Relaxed structures from a DFT study of these cases:
- Si2Cl6 adsorbed on amorphous SiO2 with 4.1 OH per nm²
- the reaction O-H* + Si2Cl6 → O-Si(SiCl3)Cl2* + HCl on amorphous SiO2 with 4.1 OH per nm²
- the reaction O-H* + Si2Cl6 → O-SiCl3* + SiHCl3 on amorphous SiO2 with 4.1 OH per nm²

They can include metastable forms and reference structures, such as a clean host or a free molecule. Learned potentials proposed many of the starting structures, and made any amorphous part.

A slab (Cl6H12O60Si31), relaxed in r2SCAN+rVV10 with the first 34 atoms held:
109
Lattice="12.0481 0 0 -0.1842 12.0409 0 0 0 30" pbc="T T F"
H 6.495 8.504 6
H 1.397 2.37 6.221
H 5.891 4.253 6.189
H 11.44 11.547 6.236
O 0.269 11.59 6.618
O 0.771 2.226 6.933
O 8.161 3.645 7.092
H 10.634 4.226 7.212
Si 6.606 3.958 7.436
Si 6.571 8.685 7.449
Si 0.771 0.764 7.654
O 7.192 10.182 7.744
H 2.94 4.14 7.884
Si 9.444 3.98 8.027
O 5.941 2.668 8.148
O 7.549 7.546 8.092
O 5.076 8.57 8.086
O 2.237 0.405 8.21
O 6.488 5.182 8.481
O 9.145 0.083 8.704
O 11.695 0.874 8.784
O 9.067 5.368 8.81
O 3.884 10.753 8.875
O 9.703 2.679 8.951
Si 7.654 6.183 8.968
Si 7.948 10.878 9
Si 3.326 0.06 9.346
Si 10.2 1.178 9.301
Si 4.285 9.267 9.312
O 8.806 9.659 9.647
O 2.968 8.441 9.835
O 6.863 11.426 10.101
O 5.329 9.28 10.562
O 2.308 11.819 10.685
Si 3.014 4.293 9.33
O 3.007 5.889 9.466
O 4.472 1.164 9.661
Si 5.367 2.515 9.67
O 4.384 3.746 9.99
O 1.804 3.586 10.149
O 7.319 6.42 10.536
Si 2.847 7.022 10.574
O 6.534 2.624 10.806
O 10.352 1.092 10.903
Si 9.202 9.469 11.212
O 1.401 6.794 11.28
O 10.693 9.987 11.481
O 11.734 3.269 11.563
O 4.131 7.03 11.58
Si 1.303 3.31 11.667
O 9 7.957 11.714
Si 7.111 11.486 11.704
O 9.051 3.173 11.782
Si 10.459 2.352 11.925
Si 4.957 8.404 11.912
O 7.962 0.859 12.041
Si 7.614 2.433 12.006
Si 7.651 7.085 11.964
Si 2.015 0.285 12.142
O 8.188 10.361 12.1
O 1.959 1.919 12.219
O 0.337 11.789 12.368
O 6.404 8.001 12.491
O 1.699 4.58 12.631
Si 1.179 6.125 12.747
O 5.869 11.308 12.724
O 3.964 9.261 12.849
Si 11.436 10.569 12.792
O 7.927 6.051 13.17
O 0.249 9.314 13.335
O 2.772 11.632 13.27
O 10.732 1.812 13.416
O 11.719 6.133 13.366
O 7.131 2.764 13.515
O 1.966 7.177 13.715
O 10.359 11.203 13.848
Si 3.373 10.283 13.958
Si 1.178 8.464 14.361
Si 5.962 11.268 14.374
Si 10.306 0.66 14.472
H 8.03 10.409 14.526
Cl 4.815 4.991 14.709
Si 8.236 6.463 14.725
O 9.697 7.196 14.739
O 8.761 0.963 14.821
Si 11.192 6.627 14.844
O 6.242 0.723 14.936
Si 7.388 1.856 14.864
O 2.284 9.509 14.883
O 7.14 10.255 14.863
O 4.58 10.676 14.939
H 7.04 8.342 15.153
O 7.115 7.402 15.381
O 0.142 7.788 15.414
Cl 1.443 3.158 15.615
O 8.364 5.106 15.617
O 11.242 0.684 15.788
H 9.268 4.96 15.945
O 11.106 5.368 15.878
H 11.887 4.821 16.023
H 7.543 3.703 16.055
O 7.292 2.765 16.173
H 11.175 1.417 16.401
Si 4.21 5.115 16.644
Cl 3.034 6.756 16.914
Cl 3.915 1.519 17.063
Si 2.883 3.252 17.096
Cl 5.768 5.197 17.931
Cl 1.924 3.49 18.876

A slab (Cl6H12O60Si31), relaxed in r2SCAN+rVV10 with the first 34 atoms held:
109
Lattice="12.0481 0 0 -0.1842 12.0409 0 0 0 30" pbc="T T F"
H 6.495 8.504 6
H 1.397 2.37 6.221
H 5.891 4.253 6.189
H 11.44 11.547 6.236
O 0.269 11.59 6.618
O 0.771 2.226 6.933
O 8.161 3.645 7.092
H 10.634 4.226 7.212
Si 6.606 3.958 7.436
Si 6.571 8.685 7.449
Si 0.771 0.764 7.654
O 7.192 10.182 7.744
H 2.94 4.14 7.884
Si 9.444 3.98 8.027
O 5.941 2.668 8.148
O 7.549 7.546 8.092
O 5.076 8.57 8.086
O 2.237 0.405 8.21
O 6.488 5.182 8.481
O 9.145 0.083 8.704
O 11.695 0.874 8.784
O 9.067 5.368 8.81
O 3.884 10.753 8.875
O 9.703 2.679 8.951
Si 7.654 6.183 8.968
Si 7.948 10.878 9
Si 3.326 0.06 9.346
Si 10.2 1.178 9.301
Si 4.285 9.267 9.312
O 8.806 9.659 9.647
O 2.968 8.441 9.835
O 6.863 11.426 10.101
O 5.329 9.28 10.562
O 2.308 11.819 10.685
Si 3.022 4.299 9.33
O 3.027 5.896 9.452
O 4.471 1.164 9.66
Si 5.368 2.513 9.67
O 4.389 3.747 9.99
O 1.812 3.608 10.161
O 7.321 6.418 10.537
Si 2.853 7.018 10.569
O 6.533 2.613 10.807
O 10.353 1.099 10.902
Si 9.197 9.472 11.215
O 1.408 6.772 11.27
O 11.732 3.285 11.542
O 10.679 10.002 11.503
O 4.134 7.028 11.579
Si 1.3 3.318 11.672
O 9.002 7.958 11.714
Si 7.108 11.491 11.704
O 9.043 3.183 11.767
Si 10.456 2.371 11.911
Si 4.961 8.401 11.912
Si 7.614 2.434 12.007
Si 7.655 7.082 11.965
Si 2.006 0.283 12.137
O 7.969 0.859 12.051
O 8.174 10.356 12.102
O 1.95 1.918 12.208
O 0.329 11.795 12.377
O 6.407 7.995 12.491
O 1.692 4.574 12.658
Si 1.18 6.126 12.746
O 5.864 11.322 12.723
Si 11.413 10.591 12.817
O 3.973 9.258 12.853
O 7.934 6.051 13.173
O 2.77 11.622 13.255
O 10.729 1.847 13.404
O 11.72 6.144 13.36
O 0.219 9.336 13.374
O 7.132 2.773 13.513
O 1.96 7.198 13.699
O 10.337 11.245 13.866
Si 3.378 10.283 13.955
Si 1.174 8.475 14.365
Si 5.966 11.279 14.373
Si 10.321 0.715 14.484
H 8.033 10.413 14.489
Cl 4.769 5.144 14.678
Si 8.25 6.462 14.726
O 9.715 7.18 14.739
Si 11.212 6.62 14.85
O 6.259 0.728 14.942
O 8.787 1.041 14.871
Si 7.382 1.884 14.877
O 2.288 9.513 14.882
O 7.15 10.267 14.851
O 4.583 10.688 14.936
H 7.068 8.354 15.149
Cl 3.001 1.947 15.307
O 7.142 7.415 15.383
O 0.158 7.779 15.427
O 8.372 5.104 15.619
O 11.313 0.748 15.757
O 11.147 5.351 15.874
H 9.266 4.958 15.968
H 7.498 3.731 16.067
H 11.447 1.561 16.248
O 7.196 2.806 16.17
H 11.947 5.023 16.299
Si 4.17 5.09 16.616
Cl 2.797 6.564 16.946
Si 3.12 3.022 17.016
Cl 1.173 3.361 17.652
Cl 5.718 5.355 17.889
Cl 4.065 1.966 18.46

A slab (Cl6H12O60Si31), relaxed in r2SCAN+rVV10 with the first 34 atoms held:
109
Lattice="12.0481 0 0 -0.1842 12.0409 0 0 0 30" pbc="T T F"
H 6.495 8.504 6
H 1.397 2.37 6.221
H 5.891 4.253 6.189
H 11.44 11.547 6.236
O 0.269 11.59 6.618
O 0.771 2.226 6.933
O 8.161 3.645 7.092
H 10.634 4.226 7.212
Si 6.606 3.958 7.436
Si 6.571 8.685 7.449
Si 0.771 0.764 7.654
O 7.192 10.182 7.744
H 2.94 4.14 7.884
Si 9.444 3.98 8.027
O 5.941 2.668 8.148
O 7.549 7.546 8.092
O 5.076 8.57 8.086
O 2.237 0.405 8.21
O 6.488 5.182 8.481
O 9.145 0.083 8.704
O 11.695 0.874 8.784
O 9.067 5.368 8.81
O 3.884 10.753 8.875
O 9.703 2.679 8.951
Si 7.654 6.183 8.968
Si 7.948 10.878 9
Si 3.326 0.06 9.346
Si 10.2 1.178 9.301
Si 4.285 9.267 9.312
O 8.806 9.659 9.647
O 2.968 8.441 9.835
O 6.863 11.426 10.101
O 5.329 9.28 10.562
O 2.308 11.819 10.685
Si 3.021 4.299 9.33
O 3.027 5.896 9.453
O 4.471 1.164 9.66
Si 5.368 2.513 9.669
O 4.389 3.747 9.99
O 1.811 3.609 10.16
O 7.322 6.418 10.537
Si 2.853 7.019 10.57
O 6.533 2.614 10.806
O 10.353 1.099 10.903
Si 9.197 9.473 11.215
O 1.408 6.773 11.271
O 11.733 3.285 11.545
O 10.68 10.002 11.503
O 4.133 7.029 11.58
Si 1.3 3.319 11.672
O 9.002 7.958 11.714
Si 7.109 11.492 11.704
O 9.044 3.184 11.766
Si 10.456 2.371 11.912
Si 4.961 8.402 11.912
Si 7.614 2.435 12.006
Si 7.656 7.082 11.965
Si 2.007 0.284 12.137
O 7.97 0.86 12.05
O 8.174 10.357 12.102
O 1.951 1.918 12.208
O 0.329 11.795 12.377
O 6.407 7.995 12.491
O 1.694 4.574 12.658
Si 1.181 6.126 12.747
O 5.864 11.324 12.723
Si 11.414 10.591 12.816
O 3.974 9.259 12.853
O 7.935 6.05 13.172
O 2.77 11.624 13.256
O 10.727 1.845 13.405
O 11.722 6.143 13.363
O 0.22 9.335 13.372
O 7.133 2.774 13.512
O 1.962 7.198 13.7
O 10.339 11.244 13.866
Si 3.379 10.285 13.955
Si 1.175 8.476 14.365
Si 5.964 11.281 14.373
Si 10.318 0.713 14.484
H 8.032 10.415 14.491
Cl 4.775 5.128 14.68
Si 8.253 6.461 14.726
O 9.718 7.179 14.74
O 6.255 0.731 14.942
O 8.783 1.037 14.869
Si 7.38 1.884 14.876
Si 11.215 6.619 14.852
O 2.289 9.514 14.882
O 7.148 10.269 14.852
O 4.582 10.689 14.936
H 7.068 8.351 15.149
Cl 2.95 1.958 15.326
O 7.144 7.412 15.383
O 0.16 7.78 15.428
O 8.377 5.101 15.617
O 11.304 0.749 15.761
O 11.153 5.351 15.878
H 9.269 4.961 15.973
H 7.501 3.731 16.067
O 7.199 2.806 16.17
H 11.386 1.549 16.283
H 11.95 5.039 16.319
Si 4.177 5.087 16.62
Cl 2.809 6.567 16.941
Si 3.119 3.026 17.036
Cl 1.194 3.385 17.719
Cl 5.728 5.357 17.889
Cl 4.091 1.956 18.451

A slab (Cl6H12O60Si31), relaxed in r2SCAN+rVV10 with the first 34 atoms held:
109
Lattice="12.0481 0 0 -0.1842 12.0409 0 0 0 30" pbc="T T F"
H 6.495 8.504 6
H 1.397 2.37 6.221
H 5.891 4.253 6.189
H 11.44 11.547 6.236
O 0.269 11.59 6.618
O 0.771 2.226 6.933
O 8.161 3.645 7.092
H 10.634 4.226 7.212
Si 6.606 3.958 7.436
Si 6.571 8.685 7.449
Si 0.771 0.764 7.654
O 7.192 10.182 7.744
H 2.94 4.14 7.884
Si 9.444 3.98 8.027
O 5.941 2.668 8.148
O 7.549 7.546 8.092
O 5.076 8.57 8.086
O 2.237 0.405 8.21
O 6.488 5.182 8.481
O 9.145 0.083 8.704
O 11.695 0.874 8.784
O 9.067 5.368 8.81
O 3.884 10.753 8.875
O 9.703 2.679 8.951
Si 7.654 6.183 8.968
Si 7.948 10.878 9
Si 3.326 0.06 9.346
Si 10.2 1.178 9.301
Si 4.285 9.267 9.312
O 8.806 9.659 9.647
O 2.968 8.441 9.835
O 6.863 11.426 10.101
O 5.329 9.28 10.562
O 2.308 11.819 10.685
Si 3.016 4.295 9.329
O 3.014 5.891 9.456
O 4.471 1.165 9.661
Si 5.367 2.515 9.67
O 4.384 3.747 9.988
O 1.807 3.595 10.157
O 7.32 6.418 10.536
Si 2.854 7.019 10.569
O 6.53 2.629 10.809
O 10.357 1.098 10.903
Si 9.197 9.471 11.214
O 1.411 6.781 11.277
O 10.689 9.983 11.491
O 11.732 3.28 11.558
O 4.136 7.028 11.575
Si 1.3 3.309 11.671
O 9 7.957 11.713
Si 7.111 11.491 11.706
O 9.047 3.183 11.777
Si 10.455 2.363 11.919
Si 4.961 8.401 11.91
O 7.968 0.865 12.024
Si 7.613 2.437 12.007
Si 7.654 7.083 11.965
Si 2.01 0.28 12.14
O 8.183 10.362 12.101
O 1.947 1.912 12.219
O 0.336 11.775 12.367
O 6.407 7.999 12.49
O 1.702 4.567 12.65
Si 1.189 6.116 12.744
O 5.871 11.328 12.733
O 3.966 9.256 12.848
Si 11.43 10.563 12.802
O 7.937 6.054 13.174
O 2.764 11.622 13.266
O 10.727 1.829 13.411
O 11.726 6.128 13.352
O 0.231 9.305 13.361
O 7.136 2.759 13.519
O 1.972 7.17 13.715
O 10.368 11.211 13.864
Si 3.368 10.277 13.954
Si 1.178 8.449 14.367
Si 5.948 11.292 14.385
Si 10.304 0.683 14.465
H 8.029 10.486 14.635
Si 8.24 6.477 14.728
O 9.716 7.182 14.744
O 8.738 0.907 14.78
Si 11.203 6.598 14.836
Si 7.395 1.848 14.868
O 2.283 9.498 14.884
O 7.121 10.275 14.884
O 4.569 10.682 14.935
O 6.219 0.743 14.957
H 7.039 8.373 15.09
O 7.131 7.444 15.356
O 0.159 7.748 15.424
O 8.333 5.139 15.649
O 11.246 0.909 15.761
O 11.103 5.316 15.842
H 11.834 4.703 15.946
H 9.238 4.952 15.95
H 7.558 3.705 16.055
O 7.361 2.755 16.179
H 11.206 0.246 16.455
Cl 9.81 9.81 16.897
Cl 5.412 9.087 17.726
Cl 8.071 0.173 18.137
Si 8.676 10.382 18.511
Cl 7.773 6.947 18.753
Si 6.999 8.814 18.953
Cl 9.916 10.484 20.122
Cl 6.406 9.099 20.88

A slab (Cl6H12O60Si31), relaxed in r2SCAN+rVV10 with the first 34 atoms held:
109
Lattice="12.0481 0 0 -0.1842 12.0409 0 0 0 30" pbc="T T F"
H 6.495 8.504 6
H 1.397 2.37 6.221
H 5.891 4.253 6.189
H 11.44 11.547 6.236
O 0.269 11.59 6.618
O 0.771 2.226 6.933
O 8.161 3.645 7.092
H 10.634 4.226 7.212
Si 6.606 3.958 7.436
Si 6.571 8.685 7.449
Si 0.771 0.764 7.654
O 7.192 10.182 7.744
H 2.94 4.14 7.884
Si 9.444 3.98 8.027
O 5.941 2.668 8.148
O 7.549 7.546 8.092
O 5.076 8.57 8.086
O 2.237 0.405 8.21
O 6.488 5.182 8.481
O 9.145 0.083 8.704
O 11.695 0.874 8.784
O 9.067 5.368 8.81
O 3.884 10.753 8.875
O 9.703 2.679 8.951
Si 7.654 6.183 8.968
Si 7.948 10.878 9
Si 3.326 0.06 9.346
Si 10.2 1.178 9.301
Si 4.285 9.267 9.312
O 8.806 9.659 9.647
O 2.968 8.441 9.835
O 6.863 11.426 10.101
O 5.329 9.28 10.562
O 2.308 11.819 10.685
Si 3.013 4.292 9.329
O 3.001 5.887 9.467
O 4.471 1.165 9.661
Si 5.366 2.516 9.67
O 4.384 3.748 9.989
O 1.805 3.576 10.142
O 7.321 6.42 10.536
Si 2.845 7.022 10.574
O 6.533 2.627 10.806
O 10.358 1.096 10.903
Si 9.199 9.472 11.213
O 1.399 6.799 11.28
O 10.687 9.995 11.49
O 11.735 3.278 11.56
O 4.131 7.028 11.577
Si 1.304 3.309 11.661
O 9 7.96 11.714
Si 7.11 11.489 11.703
O 9.051 3.178 11.781
Si 10.46 2.36 11.92
Si 4.958 8.401 11.911
O 7.97 0.861 12.025
Si 7.615 2.433 12.003
Si 7.654 7.084 11.966
Si 2.015 0.283 12.143
O 8.183 10.361 12.103
O 1.954 1.916 12.217
O 0.34 11.781 12.376
O 6.404 7.997 12.492
O 1.711 4.58 12.617
Si 1.185 6.121 12.745
O 5.869 11.321 12.727
O 3.965 9.259 12.848
Si 11.433 10.567 12.803
O 7.936 6.053 13.171
O 0.237 9.305 13.346
O 2.775 11.631 13.269
O 10.736 1.82 13.411
O 11.729 6.119 13.37
O 7.133 2.753 13.514
O 1.972 7.175 13.712
O 10.367 11.206 13.871
Si 3.372 10.281 13.956
Si 1.178 8.455 14.362
Si 5.956 11.273 14.378
Si 10.303 0.682 14.467
H 8.013 10.399 14.471
Cl 4.884 5.002 14.705
Si 8.249 6.457 14.728
O 9.71 7.19 14.742
O 8.742 0.921 14.79
O 6.228 0.725 14.95
Si 7.388 1.845 14.864
Si 11.202 6.608 14.85
O 2.277 9.511 14.88
O 7.139 10.258 14.856
O 4.577 10.672 14.941
H 7.049 8.337 15.152
O 7.131 7.4 15.387
O 0.152 7.771 15.42
Cl 1.52 3.231 15.585
O 8.377 5.098 15.615
O 11.236 0.911 15.767
H 9.286 4.941 15.925
O 11.103 5.349 15.878
H 11.841 4.734 15.972
H 7.575 3.69 16.056
O 7.321 2.752 16.173
H 11.13 0.338 16.528
Si 4.286 5.189 16.639
Cl 3.208 6.9 16.878
Si 2.897 3.378 17.108
Cl 3.923 1.638 17.181
Cl 5.844 5.21 17.93
Cl 1.891 3.693 18.849

A slab (Cl6H12O60Si31), relaxed in r2SCAN+rVV10 with the first 34 atoms held:
109
Lattice="12.0481 0 0 -0.1842 12.0409 0 0 0 30" pbc="T T F"
H 6.495 8.504 6
H 1.397 2.37 6.221
H 5.891 4.253 6.189
H 11.44 11.547 6.236
O 0.269 11.59 6.618
O 0.771 2.226 6.933
O 8.161 3.645 7.092
H 10.634 4.226 7.212
Si 6.606 3.958 7.436
Si 6.571 8.685 7.449
Si 0.771 0.764 7.654
O 7.192 10.182 7.744
H 2.94 4.14 7.884
Si 9.444 3.98 8.027
O 5.941 2.668 8.148
O 7.549 7.546 8.092
O 5.076 8.57 8.086
O 2.237 0.405 8.21
O 6.488 5.182 8.481
O 9.145 0.083 8.704
O 11.695 0.874 8.784
O 9.067 5.368 8.81
O 3.884 10.753 8.875
O 9.703 2.679 8.951
Si 7.654 6.183 8.968
Si 7.948 10.878 9
Si 3.326 0.06 9.346
Si 10.2 1.178 9.301
Si 4.285 9.267 9.312
O 8.806 9.659 9.647
O 2.968 8.441 9.835
O 6.863 11.426 10.101
O 5.329 9.28 10.562
O 2.308 11.819 10.685
Si 3.02 4.298 9.329
O 3.025 5.895 9.451
O 4.471 1.164 9.66
Si 5.367 2.514 9.669
O 4.387 3.747 9.99
O 1.81 3.605 10.156
O 7.323 6.419 10.537
Si 2.854 7.018 10.568
O 6.533 2.618 10.804
O 10.356 1.101 10.902
Si 9.194 9.475 11.217
O 1.408 6.772 11.269
O 11.734 3.288 11.547
O 10.675 10.009 11.511
O 4.135 7.028 11.577
Si 1.302 3.317 11.67
O 9.002 7.961 11.715
Si 7.106 11.494 11.704
O 9.044 3.185 11.769
Si 10.457 2.373 11.911
Si 4.961 8.4 11.911
O 7.971 0.862 12.039
Si 7.614 2.435 12.004
Si 7.657 7.083 11.966
Si 2.008 0.282 12.138
O 8.171 10.359 12.105
O 1.95 1.915 12.205
O 0.332 11.789 12.382
O 6.407 7.995 12.492
O 1.705 4.572 12.652
Si 1.188 6.121 12.744
O 5.861 11.33 12.723
Si 11.415 10.588 12.825
O 3.971 9.257 12.851
O 7.941 6.053 13.173
O 2.771 11.624 13.258
O 10.728 1.845 13.403
O 11.732 6.131 13.365
O 0.213 9.326 13.378
O 7.128 2.766 13.51
O 1.968 7.195 13.695
O 10.354 11.244 13.89
Si 3.375 10.281 13.954
Si 1.176 8.464 14.364
Si 5.955 11.284 14.375
Si 10.306 0.727 14.482
H 8.015 10.413 14.453
Cl 4.844 5.139 14.668
Si 8.261 6.456 14.728
O 9.727 7.175 14.743
O 8.754 0.989 14.836
O 7.146 10.276 14.849
O 6.23 0.734 14.947
Si 7.371 1.872 14.871
Si 11.22 6.601 14.855
O 2.282 9.513 14.88
O 4.578 10.681 14.938
H 7.074 8.348 15.146
Cl 2.885 2.07 15.301
O 7.158 7.413 15.389
O 0.168 7.764 15.43
O 8.381 5.094 15.614
O 11.276 0.975 15.752
H 9.282 4.933 15.94
O 11.131 5.336 15.875
H 7.527 3.717 16.064
O 7.225 2.791 16.17
H 11.912 4.884 16.212
H 11.204 0.418 16.528
Si 4.248 5.127 16.61
Cl 2.937 6.659 16.92
Si 3.129 3.1 17.029
Cl 1.258 3.517 17.783
Cl 5.803 5.35 17.885
Cl 4.114 1.961 18.384

A slab (H12O60Si29), relaxed in r2SCAN+rVV10 with the first 34 atoms held:
101
Lattice="12.0481 0 0 -0.1842 12.0409 0 0 0 30" pbc="T T F"
H 6.495 8.504 6
H 1.397 2.37 6.221
H 5.891 4.253 6.189
H 11.44 11.547 6.236
O 0.269 11.59 6.618
O 0.771 2.226 6.933
O 8.161 3.645 7.092
H 10.634 4.226 7.212
Si 6.606 3.958 7.436
Si 6.571 8.685 7.449
Si 0.771 0.764 7.654
O 7.192 10.182 7.744
H 2.94 4.14 7.884
Si 9.444 3.98 8.027
O 5.941 2.668 8.148
O 7.549 7.546 8.092
O 5.076 8.57 8.086
O 2.237 0.405 8.21
O 6.488 5.182 8.481
O 9.145 0.083 8.704
O 11.695 0.874 8.784
O 9.067 5.368 8.81
O 3.884 10.753 8.875
O 9.703 2.679 8.951
Si 7.654 6.183 8.968
Si 7.948 10.878 9
Si 3.326 0.06 9.346
Si 10.2 1.178 9.301
Si 4.285 9.267 9.312
O 8.806 9.659 9.647
O 2.968 8.441 9.835
O 6.863 11.426 10.101
O 5.329 9.28 10.562
O 2.308 11.819 10.685
Si 3.022 4.286 9.323
O 3.021 5.882 9.446
O 4.471 1.163 9.66
Si 5.363 2.514 9.662
O 4.391 3.749 9.991
O 1.82 3.55 10.125
O 7.339 6.413 10.54
Si 2.856 7.013 10.555
O 6.536 2.62 10.788
O 10.35 1.099 10.903
O 1.402 6.774 11.233
Si 9.173 9.486 11.224
O 11.757 3.27 11.536
O 10.642 10.043 11.522
Si 1.327 3.286 11.648
O 4.131 7.023 11.569
O 9.053 3.2 11.716
O 9.017 7.966 11.697
Si 7.086 11.507 11.707
Si 10.46 2.385 11.891
Si 4.98 8.38 11.913
Si 7.628 2.456 11.969
Si 7.698 7.062 11.976
Si 1.989 0.259 12.14
O 7.957 0.876 12.057
O 8.128 10.354 12.109
O 1.96 1.894 12.221
O 0.302 11.798 12.376
O 6.415 7.941 12.5
O 1.763 4.556 12.588
Si 1.179 6.081 12.684
O 5.823 11.386 12.717
Si 11.383 10.603 12.84
O 4.016 9.229 12.892
O 8.061 6.022 13.149
O 11.713 6.024 13.263
O 2.713 11.557 13.258
O 10.677 1.884 13.401
O 0.158 9.335 13.408
O 7.161 2.836 13.478
O 1.91 7.154 13.678
O 10.33 11.278 13.901
Si 3.333 10.23 13.969
Si 1.083 8.403 14.36
Si 5.877 11.374 14.369
Si 10.299 0.75 14.482
H 7.968 10.562 14.571
Si 8.351 6.453 14.715
Si 7.384 1.918 14.804
O 6.178 0.85 14.913
O 8.741 1.022 14.863
Si 11.431 6.19 14.881
O 8.347 8.059 14.862
H 7.538 8.582 14.931
O 2.243 9.42 14.872
O 7.075 10.426 14.908
O 4.508 10.753 14.941
O 9.865 6.016 15.109
O 0.046 7.631 15.359
O 0.113 4.989 15.705
O 7.278 5.774 15.698
O 11.256 0.88 15.776
H 7.228 4.809 15.767
O 7.339 2.991 16.025
H 11.481 1.765 16.071
H 0.928 5.208 16.159
H 7.465 2.675 16.922

A slab (Cl5H11O60Si31), relaxed in r2SCAN+rVV10 with the first 34 atoms held:
107
Lattice="12.0481 0 0 -0.1842 12.0409 0 0 0 30" pbc="T T F"
H 6.495 8.504 6
H 1.397 2.37 6.221
H 5.891 4.253 6.189
H 11.44 11.547 6.236
O 0.269 11.59 6.618
O 0.771 2.226 6.933
O 8.161 3.645 7.092
H 10.634 4.226 7.212
Si 6.606 3.958 7.436
Si 6.571 8.685 7.449
Si 0.771 0.764 7.654
O 7.192 10.182 7.744
H 2.94 4.14 7.884
Si 9.444 3.98 8.027
O 5.941 2.668 8.148
O 7.549 7.546 8.092
O 5.076 8.57 8.086
O 2.237 0.405 8.21
O 6.488 5.182 8.481
O 9.145 0.083 8.704
O 11.695 0.874 8.784
O 9.067 5.368 8.81
O 3.884 10.753 8.875
O 9.703 2.679 8.951
Si 7.654 6.183 8.968
Si 7.948 10.878 9
Si 3.326 0.06 9.346
Si 10.2 1.178 9.301
Si 4.285 9.267 9.312
O 8.806 9.659 9.647
O 2.968 8.441 9.835
O 6.863 11.426 10.101
O 5.329 9.28 10.562
O 2.308 11.819 10.685
Si 3.02 4.286 9.325
O 3.017 5.882 9.459
O 4.471 1.163 9.66
Si 5.363 2.513 9.663
O 4.388 3.747 9.991
O 1.815 3.548 10.121
O 7.331 6.409 10.542
Si 2.852 7.017 10.563
O 6.539 2.626 10.783
O 10.361 1.1 10.901
O 1.399 6.787 11.246
Si 9.175 9.49 11.224
O 11.754 3.275 11.541
O 10.649 10.03 11.522
Si 1.322 3.289 11.645
O 4.127 7.031 11.579
O 9.059 3.204 11.713
O 9.013 7.967 11.696
Si 7.09 11.509 11.712
Si 10.462 2.382 11.894
Si 4.97 8.393 11.917
O 7.978 0.876 12.022
Si 7.636 2.451 11.959
Si 7.685 7.08 11.964
Si 1.988 0.265 12.136
O 8.126 10.348 12.106
O 1.958 1.899 12.218
O 0.305 11.789 12.362
O 6.409 7.953 12.502
O 1.762 4.56 12.58
Si 1.182 6.084 12.694
O 5.836 11.415 12.739
Si 11.399 10.59 12.836
O 4.012 9.251 12.89
O 8.04 6.06 13.168
O 11.717 6.029 13.281
O 2.71 11.573 13.261
O 10.678 1.876 13.403
O 0.177 9.321 13.4
O 7.169 2.821 13.465
O 1.922 7.145 13.694
O 10.363 11.264 13.905
Si 3.331 10.25 13.971
Si 1.097 8.4 14.37
Si 5.875 11.416 14.395
Si 10.3 0.734 14.478
Si 8.397 6.527 14.69
O 8.725 0.957 14.81
Si 7.41 1.934 14.822
H 7.64 8.731 14.812
Cl 3.993 3.766 14.928
Si 11.449 6.185 14.903
O 8.384 8.112 14.899
O 2.251 9.426 14.876
O 7.073 10.456 14.933
O 4.504 10.777 14.939
H 7.96 10.834 14.907
O 6.185 0.884 14.952
O 9.866 6.038 15.125
O 0.057 7.63 15.369
O 0.071 4.964 15.724
O 7.336 5.73 15.671
O 11.23 0.859 15.79
H 7.61 3.879 15.874
Cl 5.154 7.77 15.93
O 7.471 2.942 16.074
H 0.936 5.092 16.128
H 11.293 1.712 16.226
Si 6.1 6.114 16.654
Si 4.446 4.461 16.784
Cl 2.796 5.463 17.518
Cl 4.832 2.941 18.061
Cl 6.799 6.486 18.525

A slab (Cl3H11O60Si30), relaxed in r2SCAN+rVV10 with the first 34 atoms held:
104
Lattice="12.0481 0 0 -0.1842 12.0409 0 0 0 30" pbc="T T F"
H 6.495 8.504 6
H 1.397 2.37 6.221
H 5.891 4.253 6.189
H 11.44 11.547 6.236
O 0.269 11.59 6.618
O 0.771 2.226 6.933
O 8.161 3.645 7.092
H 10.634 4.226 7.212
Si 6.606 3.958 7.436
Si 6.571 8.685 7.449
Si 0.771 0.764 7.654
O 7.192 10.182 7.744
H 2.94 4.14 7.884
Si 9.444 3.98 8.027
O 5.941 2.668 8.148
O 7.549 7.546 8.092
O 5.076 8.57 8.086
O 2.237 0.405 8.21
O 6.488 5.182 8.481
O 9.145 0.083 8.704
O 11.695 0.874 8.784
O 9.067 5.368 8.81
O 3.884 10.753 8.875
O 9.703 2.679 8.951
Si 7.654 6.183 8.968
Si 7.948 10.878 9
Si 3.326 0.06 9.346
Si 10.2 1.178 9.301
Si 4.285 9.267 9.312
O 8.806 9.659 9.647
O 2.968 8.441 9.835
O 6.863 11.426 10.101
O 5.329 9.28 10.562
O 2.308 11.819 10.685
Si 3.015 4.296 9.33
O 3.007 5.892 9.46
O 4.47 1.166 9.66
Si 5.365 2.516 9.669
O 4.385 3.75 9.986
O 1.809 3.591 10.156
O 7.322 6.418 10.536
Si 2.851 7.02 10.573
O 6.529 2.627 10.807
O 10.353 1.097 10.902
Si 9.198 9.471 11.215
O 1.409 6.785 11.285
O 11.73 3.283 11.547
O 10.687 9.987 11.502
O 4.136 7.028 11.576
Si 1.299 3.31 11.67
O 9 7.959 11.714
Si 7.11 11.492 11.705
O 9.041 3.185 11.774
Si 10.452 2.37 11.906
Si 4.962 8.401 11.91
O 7.965 0.866 12.031
Si 7.607 2.438 12.008
Si 7.655 7.081 11.966
Si 2.013 0.279 12.143
O 8.188 10.368 12.102
O 1.943 1.912 12.22
O 0.337 11.775 12.375
O 6.408 7.998 12.489
O 1.693 4.568 12.649
O 5.871 11.321 12.73
Si 1.182 6.118 12.751
O 3.966 9.258 12.844
Si 11.434 10.563 12.812
O 7.939 6.048 13.169
O 2.766 11.622 13.27
O 10.729 1.828 13.396
O 11.721 6.136 13.363
O 0.231 9.305 13.372
O 7.127 2.764 13.518
O 1.971 7.168 13.722
O 10.375 11.219 13.881
Si 3.375 10.275 13.956
Si 10.285 0.694 14.443
Si 1.181 8.449 14.376
Si 5.956 11.279 14.383
H 8.031 10.442 14.566
Si 8.242 6.459 14.727
O 9.71 7.181 14.747
O 8.739 0.94 14.792
O 6.223 0.734 14.947
Si 7.376 1.859 14.871
Si 11.202 6.607 14.851
O 2.294 9.492 14.884
O 7.135 10.267 14.874
O 4.578 10.673 14.937
H 7.04 8.342 15.142
O 7.118 7.402 15.366
O 0.164 7.752 15.436
O 8.356 5.106 15.623
O 11.2 0.905 15.762
O 11.108 5.331 15.863
H 9.253 4.945 15.96
H 7.548 3.702 16.069
O 7.321 2.758 16.183
H 11.892 4.885 16.189
Si 11.406 0.455 17.289
Cl 0.6 11.065 17.372
Cl 9.488 11.778 18.043
Cl 12.004 2.077 18.345
